Relaxed structures: Pbca PdSe2(001) on Pnma CaZrO3(010)

1 cell of PdSe2(001) on 1 of CaZrO3(010), with [100] along [001]; the film is strained by −2.3% and −3.5% in the plane and +5.7% along its normal. The learned potential PET-MAD placed the film on the substrate, for up to three pairs of terminations. DFT then relaxed up to 6 Å on each side of the interface, with the rest of the substrate held and the rest of the film rigid, and the same atoms of each slab alone.

The interface (10 Ca, 30 O, 12 Pd, 24 Se and 10 Zr atoms), relaxed in r2SCAN+rVV10:
86
Lattice="5.572 0 0 0 5.7655 0 0 0 56" pbc="T T F"
O 3.321 2.58 6.6
O 5.037 5.459 6.6
Ca 2.929 0.346 6.778
Ca 5.432 3.229 6.779
O 1.045 1.763 8.12
O 1.741 4.645 8.117
Zr 0.021 0.01 8.535
Zr 2.767 2.892 8.535
O 3.823 1.065 8.958
O 4.538 3.946 8.956
O 0.596 0.247 10.578
Ca 5.514 2.579 10.583
O 2.19 3.131 10.577
Ca 2.843 5.461 10.583
O 3.882 1.151 12.107
O 4.475 4.034 12.107
Zr 0 0 12.562
Zr 2.786 2.883 12.562
O 1.096 1.732 13.016
O 1.69 4.615 13.016
Ca 2.711 0.302 14.561
O 3.383 2.644 14.561
Ca 0.075 3.185 14.561
O 4.975 5.527 14.561
O 1.096 1.732 16.107
O 1.69 4.615 16.107
Zr 0 0 16.561
Zr 2.786 2.883 16.561
O 3.882 1.151 17.015
O 4.475 4.034 17.015
O 0.597 0.239 18.561
Ca 5.497 2.581 18.561
O 2.189 3.122 18.561
Ca 2.861 5.464 18.561
O 3.915 1.177 20.06
O 4.442 4.059 20.06
Zr 2.788 2.862 20.547
Zr 5.569 5.745 20.547
O 1.12 1.699 21.042
O 1.665 4.582 21.042
O 3.424 2.64 22.551
O 4.931 5.521 22.55
Ca 2.63 0.249 22.673
Ca 0.153 3.131 22.672
O 1.188 1.568 24.11
O 1.593 4.45 24.109
Zr 2.914 2.88 24.478
Zr 5.44 5.762 24.477
O 3.826 1.081 24.925
O 4.527 3.965 24.928
Se 0.601 0.681 27.285
Se 2.165 3.564 27.284
Pd 2.8 0.009 28.029
Pd 5.537 2.891 28.028
Se 3.353 2.208 28.843
Se 4.984 5.09 28.842
Se 0.564 2.091 31.365
Se 2.188 4.975 31.364
Pd 2.768 2.764 32.162
Pd 5.556 5.645 32.164
Se 3.35 0.531 32.961
Se 4.974 3.412 32.961
Se 0.564 0.54 35.447
Se 2.188 3.425 35.446
Pd 5.555 2.771 36.247
Pd 2.769 5.652 36.249
Se 3.35 2.119 37.049
Se 4.974 5.003 37.052
Se 0.566 2.109 39.54
Se 2.187 4.992 39.541
Pd 2.768 2.764 40.344
Pd 5.556 5.645 40.346
Se 3.35 0.531 41.143
Se 4.974 3.412 41.144
Se 0.564 0.54 43.629
Se 2.188 3.425 43.629
Pd 5.555 2.771 44.43
Pd 2.769 5.652 44.431
Se 3.346 2.113 45.216
Se 4.979 4.994 45.219
Se 0.566 2.08 47.73
Se 2.195 4.964 47.732
Pd 2.787 2.735 48.489
Pd 5.544 5.617 48.489
Se 3.349 0.522 49.316
Se 4.983 3.404 49.313

The strained slab of Pbca PdSe2(001) alone (12 Pd and 24 Se atoms), relaxed in r2SCAN+rVV10:
36
Lattice="5.572 0 0 0 5.7655 0 0 0 35.84" pbc="T T F"
Se 0.542 0.412 6.907
Se 2.166 3.295 6.907
Pd 5.55 2.614 7.742
Pd 2.729 5.497 7.742
Se 3.325 1.956 8.496
Se 4.953 4.838 8.496
Se 0.54 2.026 10.978
Se 2.162 4.91 10.977
Pd 2.743 2.7 11.773
Pd 5.531 5.581 11.775
Se 3.325 0.467 12.572
Se 4.949 3.348 12.572
Se 0.539 0.475 15.058
Se 2.163 3.36 15.057
Pd 5.53 2.707 15.858
Pd 2.744 5.588 15.86
Se 3.325 2.054 16.66
Se 4.949 4.938 16.663
Se 0.541 2.045 19.151
Se 2.162 4.927 19.152
Pd 2.743 2.7 19.955
Pd 5.531 5.581 19.957
Se 3.325 0.467 20.754
Se 4.949 3.348 20.755
Se 0.539 0.475 23.24
Se 2.163 3.36 23.24
Pd 5.53 2.707 24.041
Pd 2.744 5.588 24.043
Se 3.321 2.048 24.827
Se 4.954 4.93 24.83
Se 0.541 2.016 27.341
Se 2.17 4.9 27.343
Pd 2.762 2.671 28.1
Pd 5.519 5.553 28.1
Se 3.324 0.457 28.927
Se 4.958 3.339 28.924

The interface (10 Ca, 30 O, 12 Pd, 24 Se and 10 Zr atoms), relaxed in r2SCAN+rVV10:
86
Lattice="5.572 0 0 0 5.7655 0 0 0 56" pbc="T T F"
O 3.847 1.101 6.644
O 4.512 3.982 6.642
Zr 5.446 0.007 7.067
Zr 2.91 2.891 7.067
O 1.19 1.575 7.423
O 1.596 4.459 7.423
Ca 2.647 0.253 8.862
Ca 0.138 3.135 8.864
O 3.409 2.646 8.979
O 4.949 5.529 8.979
O 1.104 1.714 10.503
O 1.682 4.597 10.503
Zr 2.782 2.864 10.987
Zr 0.004 5.747 10.988
O 3.882 1.151 11.431
O 4.475 4.034 11.431
O 0.597 0.239 12.976
Ca 5.497 2.581 12.976
O 2.189 3.122 12.976
Ca 2.861 5.464 12.976
O 3.882 1.151 14.522
O 4.475 4.034 14.522
Zr 0 0 14.976
Zr 2.786 2.883 14.976
O 1.096 1.732 15.43
O 1.69 4.615 15.43
Ca 2.711 0.302 16.976
O 3.383 2.644 16.976
Ca 0.075 3.185 16.976
O 4.975 5.527 16.976
O 1.096 1.732 18.521
O 1.69 4.615 18.521
Zr 0 0 18.975
Zr 2.786 2.883 18.975
O 3.882 1.151 19.43
O 4.475 4.034 19.43
O 0.598 0.243 20.969
Ca 5.506 2.581 20.957
O 2.188 3.126 20.969
Ca 2.852 5.464 20.957
O 3.834 1.087 22.572
O 4.524 3.97 22.571
Zr 0.023 0.019 22.998
Zr 2.764 2.902 22.998
O 1.046 1.773 23.418
O 1.741 4.655 23.418
Ca 2.92 0.356 24.766
Ca 5.439 3.239 24.767
O 3.322 2.586 24.942
O 5.037 5.469 24.942
Se 0.592 1.506 27.298
Se 2.211 4.388 27.297
Pd 2.816 2.17 28.059
Pd 5.56 5.053 28.059
Se 5.012 2.861 28.89
Se 3.362 5.744 28.89
Se 0.59 0.016 31.386
Se 2.214 2.898 31.386
Pd 0.01 2.227 32.185
Pd 2.794 5.109 32.183
Se 3.376 1.576 32.982
Se 5 4.461 32.983
Se 0.59 1.568 35.468
Se 2.214 4.448 35.467
Pd 2.795 2.22 36.27
Pd 0.009 5.102 36.269
Se 5 2.87 37.074
Se 3.376 5.754 37.07
Se 2.213 2.881 39.562
Se 0.592 5.764 39.561
Pd 0.01 2.227 40.367
Pd 2.794 5.109 40.365
Se 3.376 1.576 41.164
Se 5 4.461 41.165
Se 2.214 4.448 43.65
Se 0.59 1.568 43.65
Pd 2.795 2.22 44.453
Pd 0.009 5.102 44.451
Se 5.005 2.878 45.24
Se 3.372 5.76 45.237
Se 0.592 0.027 47.751
Se 2.221 2.909 47.753
Pd 5.57 2.256 48.51
Pd 2.813 5.138 48.51
Se 3.375 1.586 49.337
Se 5.009 4.469 49.335
